Relaxed structures from a DFT study of interstitial H near the interface of amorphous Al2O3 on amorphous InGaZn4O7

They can include metastable forms and reference structures, such as a clean host or a free molecule. Learned potentials proposed many of the starting structures, and made any amorphous part.

A periodic cell (Al52Ga11HIn11O155Zn44, charge -1), relaxed in r2SCAN:
274
Lattice="11 0 0 0 11 0 0 0 25.5228" pbc="T T T"
Al 3.617 1.355 0.05
Zn 3.558 4.4 0.058
Zn 0.553 1.332 0.228
O 5.512 3.895 0.176
O 8.559 7.756 0.174
Al 10.678 4.582 0.357
Zn 2.235 6.978 0.389
Zn 5.08 8.633 0.386
Ga 6.641 0.5 0.523
Zn 10.51 7.907 0.47
O 7.001 9.73 0.582
In 7.559 5.818 0.678
O 3.198 8.844 0.793
Zn 8.616 2.293 1.442
O 2.981 5.609 1.447
O 5.997 7.204 1.434
O 3.952 1.873 1.705
O 10.422 1.554 1.848
O 6.872 1.362 2.127
O 7.766 3.978 2.065
O 10.85 4.476 2.145
O 0.862 7.612 2.109
In 7.745 8.457 2.128
In 5.703 3.202 2.281
Zn 4.449 6.53 2.399
Zn 1.345 5.71 2.599
O 8.663 6.591 2.553
Zn 2.363 8.91 2.647
Zn 10.743 10.893 2.829
O 9.541 9.371 2.954
O 1.681 10.692 2.997
Ga 3.049 0.958 3.06
Zn 0.333 2.779 3.177
O 4.857 4.884 3.321
In 8.947 4.821 3.644
Zn 10.49 7.708 3.571
O 3.788 7.92 3.636
O 6.949 9.6 3.649
O 2.163 2.442 3.804
O 4.4 10.993 3.831
Zn 6.301 0.645 3.877
O 5.521 2.537 4.364
O 1.952 5.481 4.454
Zn 5.28 8.945 4.461
Ga 8.636 10.033 4.603
O 10.209 3.369 4.711
In 3.418 3.851 4.682
O 10.281 0.171 4.805
Zn 5.733 5.749 4.836
O 0.91 8.383 4.886
O 9.962 6.297 5.024
Zn 2.601 7.323 5.104
O 7.563 5.028 5.265
Zn 0.963 10.309 5.343
O 7.677 0.46 5.364
O 6.34 7.388 5.565
Zn 4.277 0.494 5.715
In 0.384 4.83 5.76
O 8.926 8.629 5.757
Zn 9.459 1.589 5.935
Ga 8.114 6.866 5.904
O 4.64 4.674 6.094
O 2.437 0.224 6.207
In 6.461 3.234 6.182
O 5.115 9.774 6.208
O 1.857 3.594 6.649
In 10.723 7.936 6.644
O 3.259 7.77 6.85
Zn 6.66 10.847 6.945
O 5.378 1.479 6.985
Zn 1.585 1.666 7.062
O 8.252 2.516 7.138
Zn 5.379 8.203 7.28
O 0.59 6.169 7.434
O 0.741 9.529 7.46
Zn 2.807 9.61 7.494
O 10.758 1.483 7.603
O 8.758 6.911 7.713
Zn 4.694 5.162 7.972
O 6.282 4.112 8.157
Zn 2.36 6.843 8.254
O 6.802 9.622 8.432
Ga 2.019 3.861 8.516
Zn 4.317 1.198 8.601
Zn 9.796 2.875 8.578
O 5.586 6.802 8.55
Zn 0.116 10.876 8.699
Zn 7.131 2.505 8.821
O 2.619 2.146 8.872
Zn 7.309 5.668 8.862
Zn 10.223 5.704 8.924
O 3.85 10.31 8.964
O 3.122 5.183 9.108
In 8.396 8.523 9.194
O 8.773 4.46 9.348
O 0.418 4.023 9.388
O 9.569 10.165 9.714
O 5.881 1.443 9.803
O 2.325 7.825 9.862
O 8.704 2.061 10.114
Zn 5.688 10.283 10.072
O 10.371 7.165 10.175
O 1.23 0.029 10.338
O 7.527 7.08 10.411
Zn 5.533 7.328 10.41
Ga 8.562 0.381 10.811
In 2.87 9.657 10.84
In 2.245 1.77 11.009
Ga 1.016 7.255 10.997
Ga 8.415 3.675 11.147
Zn 3.487 5.171 11.218
O 4.791 8.871 11.294
O 7.187 10.354 11.322
Ga 5.341 2.291 11.383
O 6.584 3.803 11.351
Zn 0.407 4.39 11.367
Zn 10.817 10.036 11.442
O 4.043 0.687 11.452
O 3.73 3.29 11.454
O 9.612 4.96 11.827
Zn 8.945 6.934 11.752
O 4.971 6.168 11.941
O 1.685 5.778 12.004
O 0.675 2.635 12.109
O 1.025 8.72 12.051
O 9.71 0.358 12.249
Zn 6.442 5.22 12.749
O 9.304 8.579 12.727
H 2.646 10.286 12.668
O 8.489 2.676 12.925
Zn 4.763 7.835 13.016
Zn 7.716 9.614 13.024
Ga 10.176 1.935 13.106
Al 3.927 0.346 13.214
O 5.64 1.647 13.211
O 7.98 6.182 13.612
Zn 10.943 8.545 13.717
Zn 9.662 5.272 13.79
O 3.041 1.621 13.946
O 3.01 7.525 13.862
Zn 4.295 3.136 13.992
Al 2.01 6.063 14.003
Ga 7.104 2.412 14.118
Zn 1.508 2.747 14.118
O 6.349 8.331 14.121
O 2.74 4.426 14.211
O 0.238 6.642 14.257
O 10.6 3.778 14.4
O 6.199 4.074 14.355
O 4.25 9.984 14.38
O 0.143 1.271 14.461
O 7.231 10.641 14.63
Al 7.596 7.313 14.939
Al 2.847 8.93 14.909
O 1.197 9.588 14.857
Al 5.796 9.784 15.268
Al 0.365 10.991 15.554
O 7.807 1.896 15.783
O 9.055 7.821 15.839
Al 8.143 0.19 15.994
Al 5.938 4.802 16.016
O 4.376 5.659 16.015
O 1.869 6.004 16.015
O 9.72 10.421 15.997
O 4.505 3.158 16.072
Al 10.773 3.775 16.123
Al 2.999 4.394 16.117
Al 0.227 6.693 16.074
O 6.849 6.391 16.231
O 1.506 3.24 16.26
O 5.323 0.16 16.584
O 10.126 5.419 16.621
O 3.177 8.412 16.566
O 6.364 8.911 16.718
O 7.397 4.166 16.985
Al 9.738 8.948 16.977
O 0.942 0.512 17.055
Al 4.824 1.776 17.103
O 0.334 8.171 17.099
O 9.857 2.864 17.253
Al 3.486 6.472 17.378
Al 1.618 1.988 17.533
Al 7.957 2.541 17.524
Al 8.544 5.393 17.534
O 7.732 0.024 17.744
Al 6.413 7.463 17.79
Al 1.938 8.654 17.816
O 3.087 4.697 17.925
O 3.283 1.533 17.965
Al 6.079 10.246 17.989
O 6.144 2.357 18.194
O 5.01 6.566 18.426
O 7.772 6.609 18.581
O 2.423 7.194 18.625
O 9.477 9.427 18.679
O 1.087 2.932 18.93
O 2.223 10.022 18.856
O 8.775 1.909 19.106
Al 10.189 3.08 19.104
O 9.162 4.582 19.097
O 5.984 8.823 19.096
Al 8.93 0.141 19.239
O 5.088 0.135 19.347
Al 3.328 0.336 19.265
Al 2.502 4.173 19.474
Al 5.727 3.1 19.718
O 3.931 3.103 20.119
O 6.442 4.693 20.057
O 1.135 5.289 20.07
Al 5.182 5.938 20.067
Al 10.002 8.499 20.07
Al 8.173 5.625 20.154
O 0.727 8.403 20.174
O 10.676 0.252 20.273
Al 2.027 6.958 20.334
Al 1.182 10.136 20.434
O 9.339 6.987 20.477
O 3.566 5.582 20.643
Al 5.04 8.644 20.58
O 7.755 10.809 20.569
O 2.446 0.415 20.807
Al 6.103 0.345 20.873
O 10.524 3.035 20.949
O 3.309 8.338 20.99
O 5.905 2.072 21.152
O 5.849 7.153 21.196
Al 0.566 4.365 21.43
Al 10.74 1.434 21.673
O 9.516 9.185 21.654
O 5.3 9.983 21.677
Al 4.258 2.63 21.855
O 8.36 5.547 22.034
O 2.179 3.765 22.058
O 1.828 6.638 22.148
Al 9.024 7.296 22.198
Al 8.406 10.486 22.235
O 0.948 10.066 22.381
O 9.232 1.131 22.535
Al 3.279 5.335 22.514
Al 2.345 0.319 22.599
O 3.959 1.148 22.784
O 4.71 4.083 22.824
Al 2.969 8.068 22.759
O 1.062 1.619 22.941
O 6.835 0.324 23.01
O 10.781 4.813 22.973
O 7.627 7.939 23.012
Al 5.97 7.215 23.088
O 4.206 6.826 23.172
Al 8.949 4.583 23.349
O 10.43 7.49 23.287
O 7.547 3.378 23.409
Al 10.612 9.305 23.39
Al 5.067 10.563 23.399
O 3.257 9.843 23.5
Al 7.899 1.659 23.566
Al 0.816 6.357 23.672
Al 1.639 3.265 23.785
O 8.962 9.948 23.905
Al 6.034 4.219 24.01
O 2.272 5.093 24.101
O 5.75 8.865 24.104
O 6.533 5.881 24.218
O 1.934 7.865 24.237
Al 7.696 8.889 24.562
O 3.022 2.745 24.765
Al 2.115 9.571 25.021
O 5.045 0.414 25.095
O 0.393 3.16 25.121
O 9.071 4.737 25.131
O 0.292 9.535 25.105
O 8.018 1.473 25.29
O 0.337 6.151 25.442
O 2.171 0.328 25.489

A periodic cell (Al52Ga11HIn11O155Zn44, net moment 1 μB), relaxed in r2SCAN:
274
Lattice="11 0 0 0 11 0 0 0 25.5228" pbc="T T T"
Al 3.614 1.351 0.027
Zn 3.552 4.386 0.052
Zn 0.548 1.333 0.198
O 5.502 3.884 0.16
O 8.551 7.745 0.165
Al 10.671 4.571 0.349
Zn 2.225 6.971 0.394
Zn 5.08 8.628 0.393
Ga 6.628 0.492 0.521
Zn 10.5 7.894 0.457
O 6.995 9.723 0.582
In 7.552 5.804 0.673
O 3.198 8.848 0.786
Zn 8.599 2.304 1.416
O 2.987 5.597 1.437
O 5.999 7.195 1.429
O 3.949 1.875 1.68
O 10.408 1.555 1.806
O 6.859 1.364 2.118
O 7.743 3.979 2.054
O 10.851 4.462 2.134
O 0.88 7.597 2.087
In 7.739 8.44 2.127
In 5.69 3.201 2.279
Zn 4.455 6.513 2.393
O 8.679 6.58 2.542
Zn 1.354 5.678 2.591
Zn 2.377 8.888 2.63
Zn 10.686 10.888 2.742
Ga 3.058 0.968 3.035
O 9.548 9.337 2.953
O 1.671 10.686 2.992
Zn 0.323 2.765 3.166
O 4.867 4.88 3.335
Zn 10.507 7.674 3.527
In 8.935 4.811 3.634
O 3.807 7.916 3.628
O 6.967 9.594 3.656
O 2.154 2.423 3.802
O 4.395 10.987 3.819
Zn 6.313 0.635 3.858
O 5.483 2.515 4.386
Zn 5.279 8.964 4.441
O 1.953 5.479 4.454
Ga 8.667 10.024 4.604
O 10.188 3.361 4.702
In 3.423 3.842 4.693
O 10.303 0.172 4.754
Zn 5.749 5.773 4.83
O 0.972 8.426 4.84
O 9.955 6.352 5.027
Zn 1.102 10.389 5.023
Zn 2.632 7.293 5.093
O 7.694 0.46 5.34
O 7.575 5.033 5.278
O 6.375 7.405 5.572
Zn 4.293 0.532 5.698
In 0.372 4.832 5.746
Zn 9.441 1.599 5.875
Ga 8.156 6.883 5.906
O 8.93 8.689 5.86
O 4.663 4.692 6.104
O 2.429 0.203 6.18
In 6.46 3.273 6.17
O 5.089 9.777 6.205
O 1.875 3.562 6.605
In 10.807 8.021 6.573
O 3.294 7.716 6.854
Zn 6.669 10.827 6.889
O 5.419 1.48 7.026
Zn 1.506 1.647 6.97
O 8.213 2.492 7.128
Zn 5.341 8.152 7.227
O 0.605 6.202 7.41
Zn 2.829 9.598 7.41
O 10.71 1.444 7.574
O 8.736 6.887 7.75
O 0.853 9.351 7.709
Zn 4.697 5.161 7.98
O 6.253 4.053 8.227
Zn 2.331 6.845 8.263
Zn 4.257 1.167 8.533
Zn 9.705 2.882 8.491
Ga 2.016 3.837 8.456
O 6.779 9.716 8.457
O 5.629 6.795 8.558
Zn 0.081 10.839 8.637
Zn 6.977 2.331 8.748
Zn 7.309 5.638 8.848
Zn 10.213 5.771 8.804
O 2.612 2.134 8.868
O 3.887 10.295 8.918
O 3.122 5.121 9.133
In 8.339 8.556 9.088
O 0.396 3.954 9.294
O 8.811 4.504 9.355
O 9.566 10.12 9.741
O 5.672 1.401 9.934
O 8.542 2.053 10.027
O 2.539 7.674 9.952
Zn 5.761 10.285 10.109
O 1.231 0.002 10.253
O 10.597 6.881 10.38
O 7.586 7.144 10.431
Zn 5.563 7.332 10.409
In 2.905 9.631 10.677
Ga 8.635 0.412 10.834
In 2.219 1.717 10.922
Ga 8.402 3.659 11.069
Zn 0.274 4.655 11.089
Ga 1.218 7.256 11.12
Zn 3.514 5.124 11.172
O 4.837 8.899 11.295
Ga 5.431 2.465 11.394
O 6.599 3.904 11.362
Zn 10.851 10.03 11.414
O 7.225 10.467 11.415
O 3.731 3.197 11.599
Zn 9.026 6.96 11.727
O 3.476 0.329 11.863
O 9.561 4.862 11.893
O 4.969 6.154 11.936
O 9.984 0.63 12.052
O 0.827 2.864 12.127
O 1.738 5.699 12.079
O 1.236 8.833 12.051
O 9.424 8.701 12.625
H 1.389 3.454 12.67
Zn 6.492 5.308 12.771
O 8.432 2.599 12.894
Zn 4.733 7.834 12.987
Zn 7.71 9.54 13.017
O 5.653 1.605 13.123
Ga 10.191 2.083 13.207
Al 4.19 0.476 13.431
O 8.021 6.228 13.617
Zn 0.026 8.552 13.662
Zn 9.665 5.239 13.805
O 3 7.461 13.879
Zn 4.301 3.267 14.005
Al 1.979 5.998 14.023
Ga 7.096 2.411 14.121
O 6.359 8.294 14.118
O 0.189 6.632 14.197
O 0.261 1.146 14.341
O 6.161 4.066 14.335
O 2.644 4.307 14.254
O 4.24 9.909 14.333
O 3.353 1.57 14.438
O 10.496 3.648 14.43
Zn 1.694 2.38 14.568
O 7.196 10.619 14.611
O 1.24 9.56 14.85
Al 2.862 8.852 14.942
Al 7.583 7.284 14.984
Al 5.794 9.723 15.272
Al 0.35 10.925 15.545
O 7.795 1.877 15.767
O 9.078 7.778 15.845
Al 8.11 0.167 15.98
O 4.312 5.692 16.003
O 1.757 5.953 15.96
Al 0.13 6.707 16.031
O 9.695 10.391 15.951
Al 5.866 4.757 16.062
O 4.564 3.256 16.175
Al 10.727 3.765 16.156
Al 2.948 4.429 16.173
O 6.816 6.35 16.244
O 1.465 3.233 16.346
O 5.309 0.127 16.568
O 10.062 5.396 16.577
O 3.182 8.368 16.598
O 6.411 8.889 16.715
O 0.899 0.539 17.014
O 7.368 4.128 16.989
Al 9.718 8.941 16.984
Al 4.803 1.764 17.087
O 0.323 8.173 17.074
O 9.835 2.828 17.273
Al 3.513 6.487 17.43
Al 7.927 2.502 17.541
Al 8.501 5.361 17.539
Al 1.585 1.962 17.62
O 7.731 0.028 17.731
Al 6.412 7.45 17.813
Al 1.913 8.635 17.839
O 3.267 1.513 17.959
O 3.039 4.728 17.951
Al 6.078 10.244 17.999
O 6.134 2.305 18.194
O 5.024 6.526 18.438
O 7.774 6.604 18.58
O 2.417 7.189 18.641
O 9.462 9.424 18.673
O 2.197 10.038 18.827
O 1.064 2.922 18.985
O 8.739 1.904 19.131
Al 10.156 3.068 19.137
O 9.15 4.576 19.09
O 5.951 8.804 19.076
Al 8.925 0.14 19.258
Al 3.335 0.316 19.27
O 5.09 0.119 19.351
Al 2.502 4.192 19.526
Al 5.73 3.075 19.712
O 6.445 4.671 20.048
O 3.935 3.093 20.109
O 1.108 5.302 20.073
Al 5.181 5.907 20.089
O 0.716 8.41 20.14
Al 9.988 8.493 20.069
Al 8.172 5.617 20.163
O 10.664 0.263 20.255
Al 2.002 6.961 20.346
Al 1.165 10.141 20.431
O 9.337 6.978 20.475
O 3.552 5.565 20.636
Al 5.024 8.626 20.579
O 7.74 10.777 20.56
O 2.44 0.401 20.797
Al 6.101 0.33 20.904
O 10.482 3.04 20.97
O 3.292 8.329 20.98
O 5.907 2.062 21.148
O 5.845 7.138 21.187
Al 0.537 4.372 21.43
O 9.515 9.182 21.644
Al 10.725 1.432 21.679
O 5.284 9.958 21.675
Al 4.266 2.619 21.851
O 2.158 3.769 22.031
O 8.349 5.543 22.029
O 1.817 6.641 22.147
Al 9.018 7.29 22.199
Al 8.394 10.466 22.234
O 0.932 10.066 22.365
O 9.216 1.113 22.523
Al 3.268 5.329 22.516
Al 2.338 0.312 22.593
O 3.957 1.135 22.766
O 4.703 4.08 22.806
Al 2.96 8.062 22.76
O 1.058 1.616 22.926
O 6.819 0.314 22.976
O 10.764 4.825 22.969
O 7.617 7.945 22.997
Al 5.964 7.21 23.089
O 4.2 6.821 23.157
Al 8.935 4.575 23.347
O 10.424 7.492 23.283
O 7.535 3.37 23.391
Al 10.605 9.305 23.392
Al 5.054 10.541 23.399
Al 7.881 1.651 23.55
O 3.244 9.835 23.489
Al 0.806 6.353 23.672
Al 1.635 3.264 23.769
O 8.951 9.941 23.901
Al 6.026 4.213 24.001
O 2.263 5.085 24.087
O 5.741 8.854 24.103
O 6.531 5.874 24.203
O 1.929 7.858 24.239
Al 7.689 8.88 24.563
O 3.023 2.737 24.735
Al 2.109 9.565 25.021
O 5.038 0.401 25.08
O 0.389 3.159 25.096
O 9.061 4.719 25.126
O 0.286 9.533 25.1
O 7.996 1.464 25.272
O 0.327 6.142 25.434
O 2.167 0.326 25.474

A periodic cell (Al52Ga11HIn11O155Zn44, net moment 1 μB), relaxed in r2SCAN:
274
Lattice="11 0 0 0 11 0 0 0 25.5228" pbc="T T T"
Al 3.615 1.353 0.037
Zn 3.556 4.388 0.056
Zn 0.552 1.337 0.214
O 5.505 3.884 0.16
O 8.56 7.752 0.166
Al 10.676 4.575 0.35
Zn 2.226 6.978 0.401
Zn 5.085 8.63 0.39
Ga 6.631 0.494 0.519
Zn 10.507 7.898 0.463
O 6.999 9.725 0.58
In 7.557 5.806 0.676
O 3.202 8.852 0.787
Zn 8.604 2.298 1.426
O 2.987 5.599 1.439
O 6 7.197 1.426
O 3.948 1.871 1.691
O 10.412 1.551 1.819
O 6.862 1.36 2.119
O 7.746 3.975 2.054
O 10.852 4.463 2.136
O 0.88 7.598 2.087
In 7.744 8.442 2.129
In 5.692 3.195 2.283
Zn 4.459 6.511 2.394
O 8.673 6.576 2.539
Zn 1.355 5.679 2.597
Zn 2.378 8.892 2.635
Zn 10.698 10.889 2.771
Ga 3.057 0.96 3.05
O 9.549 9.337 2.961
O 1.672 10.68 3.015
Zn 0.325 2.767 3.173
O 4.863 4.872 3.334
Zn 10.51 7.676 3.538
In 8.935 4.808 3.635
O 3.804 7.91 3.628
O 6.968 9.589 3.659
O 2.154 2.422 3.809
O 4.403 10.979 3.818
Zn 6.321 0.625 3.86
O 5.489 2.504 4.391
Zn 5.275 8.961 4.442
O 1.946 5.471 4.461
Ga 8.665 10.015 4.615
O 10.186 3.355 4.707
In 3.418 3.841 4.695
O 10.301 0.164 4.775
Zn 5.747 5.759 4.831
O 0.959 8.405 4.85
O 9.951 6.338 5.026
Zn 2.625 7.29 5.09
Zn 1.086 10.364 5.086
O 7.571 5.02 5.278
O 7.691 0.449 5.354
O 6.369 7.396 5.563
Zn 4.311 0.54 5.697
In 0.364 4.827 5.76
Zn 9.444 1.596 5.885
Ga 8.148 6.871 5.908
O 8.927 8.671 5.859
O 4.665 4.675 6.105
O 2.448 0.226 6.173
In 6.465 3.256 6.174
O 5.082 9.772 6.21
O 1.865 3.576 6.638
In 10.794 7.993 6.594
O 3.288 7.724 6.848
Zn 6.669 10.806 6.904
O 5.426 1.468 7.044
Zn 1.522 1.653 6.98
O 8.216 2.479 7.143
Zn 5.348 8.143 7.224
O 0.594 6.187 7.437
Zn 2.836 9.607 7.401
O 10.721 1.477 7.584
O 0.831 9.429 7.607
O 8.725 6.858 7.743
Zn 4.697 5.133 7.981
O 6.26 4.038 8.228
Zn 2.35 6.82 8.245
Zn 9.713 2.885 8.507
Ga 2.005 3.84 8.492
O 5.615 6.776 8.544
O 6.777 9.664 8.456
Zn 4.253 1.181 8.552
Zn 0.062 10.852 8.63
Zn 6.99 2.318 8.755
Zn 7.315 5.631 8.817
O 2.591 2.124 8.88
Zn 10.262 5.743 8.908
O 3.867 10.305 8.928
O 3.132 5.125 9.138
In 8.351 8.504 9.101
O 8.816 4.495 9.346
O 0.424 3.989 9.399
O 9.52 10.134 9.714
O 5.685 1.4 9.941
O 2.439 7.694 9.916
O 8.573 2.051 10.059
Zn 5.724 10.25 10.083
O 10.47 7.093 10.301
O 1.168 10.978 10.271
O 7.551 7.104 10.437
Zn 5.545 7.304 10.394
In 2.859 9.619 10.673
Ga 8.578 0.391 10.826
In 2.165 1.715 10.934
Ga 8.416 3.696 11.055
Ga 1.117 7.252 11.074
Zn 3.498 5.125 11.183
Zn 0.435 4.421 11.311
O 4.792 8.87 11.262
Zn 10.763 9.934 11.349
Ga 5.416 2.485 11.382
O 6.606 3.912 11.355
O 7.169 10.447 11.405
O 3.714 3.197 11.556
Zn 8.997 6.936 11.729
O 3.433 0.309 11.856
O 9.634 4.873 11.868
O 4.957 6.15 11.947
O 1.727 5.756 12.072
O 1.185 8.814 12.058
O 9.841 0.462 12.169
O 0.76 2.685 12.191
O 9.391 8.658 12.652
Zn 6.485 5.311 12.765
O 8.416 2.627 12.877
Zn 4.746 7.851 12.964
Zn 7.719 9.57 13.012
Ga 10.162 2.062 13.062
O 5.598 1.645 13.158
Al 4.097 0.542 13.437
H 0.807 0.479 13.561
O 8.039 6.204 13.616
Zn 0.005 8.538 13.669
Zn 9.693 5.207 13.794
O 3.023 7.538 13.876
Zn 4.323 3.25 14.028
Al 2.019 6.083 14
Ga 7.097 2.417 14.123
Zn 1.616 2.837 14.072
O 6.351 8.309 14.115
O 0.341 1.006 14.228
O 2.771 4.464 14.23
O 0.209 6.623 14.208
O 3.128 1.664 14.294
O 6.195 4.082 14.336
O 10.514 3.554 14.411
O 4.227 9.991 14.358
O 7.21 10.634 14.609
O 1.246 9.593 14.846
Al 7.595 7.296 14.957
Al 2.882 8.902 14.959
Al 5.796 9.754 15.259
Al 0.37 10.905 15.633
O 7.81 1.887 15.765
O 9.075 7.809 15.827
Al 8.105 0.177 15.99
Al 5.902 4.777 16.047
O 4.362 5.709 16.018
O 1.812 6.014 15.972
Al 0.172 6.713 16.037
O 9.704 10.414 15.966
O 4.58 3.245 16.134
Al 10.756 3.762 16.136
Al 2.98 4.453 16.139
O 1.494 3.266 16.224
O 6.861 6.365 16.242
O 10.08 5.399 16.531
O 5.332 0.163 16.558
O 3.187 8.407 16.61
O 6.385 8.906 16.709
O 0.86 0.617 17.05
O 7.385 4.141 16.976
Al 9.707 8.943 16.988
Al 4.833 1.788 17.098
O 0.327 8.196 17.066
O 9.849 2.841 17.248
Al 3.524 6.495 17.422
Al 1.635 2.042 17.531
Al 7.951 2.526 17.536
Al 8.509 5.389 17.509
O 7.734 0.026 17.735
Al 6.421 7.47 17.811
O 3.282 1.532 17.929
O 3.062 4.726 17.925
Al 1.918 8.636 17.858
Al 6.074 10.257 17.995
O 6.155 2.333 18.198
O 5.034 6.55 18.441
O 7.792 6.623 18.572
O 2.426 7.184 18.639
O 9.465 9.429 18.673
O 2.192 10.061 18.811
O 1.089 2.966 18.917
O 8.765 1.916 19.111
Al 10.187 3.08 19.107
O 9.169 4.588 19.058
O 5.967 8.823 19.081
O 5.082 0.139 19.337
Al 8.933 0.151 19.257
Al 3.324 0.347 19.254
Al 2.513 4.205 19.501
Al 5.74 3.093 19.718
O 6.461 4.687 20.041
O 3.939 3.103 20.095
O 1.125 5.306 20.071
Al 8.195 5.621 20.148
Al 5.195 5.923 20.089
O 0.729 8.421 20.121
Al 9.998 8.5 20.068
O 10.662 0.266 20.254
Al 2.019 6.963 20.348
Al 1.166 10.155 20.423
O 9.357 6.98 20.47
O 3.565 5.574 20.631
Al 5.033 8.637 20.579
O 7.743 10.8 20.557
O 2.438 0.418 20.788
Al 6.099 0.345 20.895
O 10.521 3.039 20.937
O 3.3 8.335 20.977
O 5.904 2.075 21.148
O 5.854 7.153 21.189
Al 0.56 4.372 21.427
O 9.514 9.187 21.638
Al 10.731 1.439 21.673
O 5.286 9.975 21.668
Al 4.252 2.633 21.846
O 2.181 3.764 22.032
O 8.364 5.543 22.018
O 1.826 6.644 22.145
Al 9.026 7.291 22.194
Al 8.398 10.479 22.23
O 0.936 10.071 22.355
O 9.221 1.129 22.518
Al 3.28 5.333 22.517
Al 2.341 0.319 22.587
O 3.957 1.143 22.759
O 4.711 4.088 22.803
Al 2.969 8.069 22.76
O 1.06 1.622 22.922
O 6.825 0.323 22.977
O 10.775 4.816 22.963
O 7.628 7.942 23.002
Al 5.972 7.216 23.091
O 4.207 6.826 23.154
Al 8.941 4.58 23.346
O 10.435 7.494 23.273
O 7.541 3.376 23.391
Al 10.611 9.308 23.389
Al 5.059 10.552 23.396
O 3.246 9.842 23.486
Al 7.887 1.658 23.553
Al 0.815 6.356 23.672
Al 1.64 3.266 23.773
O 8.958 9.948 23.894
Al 6.03 4.215 24.002
O 2.269 5.086 24.085
O 5.746 8.862 24.097
O 6.537 5.876 24.202
O 1.938 7.86 24.238
Al 7.698 8.885 24.563
O 3.028 2.739 24.739
Al 2.114 9.569 25.021
O 5.04 0.408 25.079
O 0.395 3.16 25.101
O 9.068 4.727 25.123
O 0.291 9.532 25.094
O 8.001 1.468 25.275
O 0.332 6.144 25.431
O 2.168 0.328 25.48
